Relaxed crystal structures

ZnFeO3 (R3), relaxed in r2SCAN+U:
{"group": "R3", "cell": {"a": 5.053, "c": 13.348}, "sites": [["Fe", "3a", 0, 0, 0], ["Fe", "3a", 0, 0, 0.5035], ["Zn", "3a", 0, 0, 0.2855], ["Zn", "3a", 0, 0, 0.7835], ["O", "9b", 0.0448, 0.3361, 0.0728], ["O", "9b", 0.6452, 0.9486, 0.5757]]}

Fe7O8 (Immm), relaxed in r2SCAN+U:
{"group": "Immm", "cell": {"a": 6.011, "b": 5.995, "c": 8.776}, "sites": [["Fe", "2c", 0.5, 0.5, 0], ["Fe", "2b", 0, 0.5, 0.5], ["Fe", "2d", 0.5, 0, 0.5], ["Fe", "8k", 0.25, 0.25, 0.25], ["O", "4i", 0, 0, 0.2682], ["O", "4j", 0.5, 0, 0.2354], ["O", "8n", 0.2671, 0.2587, 0]]}

ZnFeO3 (R3), relaxed in r2SCAN+U:
{"group": "R3", "cell": {"a": 5.035, "c": 13.651}, "sites": [["Fe", "3a", 0, 0, 0.157], ["Fe", "3a", 0, 0, 0.8525], ["Zn", "3a", 0, 0, 0.367], ["Zn", "3a", 0, 0, 0.6404], ["O", "9b", 0.2968, 0.0051, 0.2458], ["O", "9b", 0.6681, 0.9632, 0.7547]]}
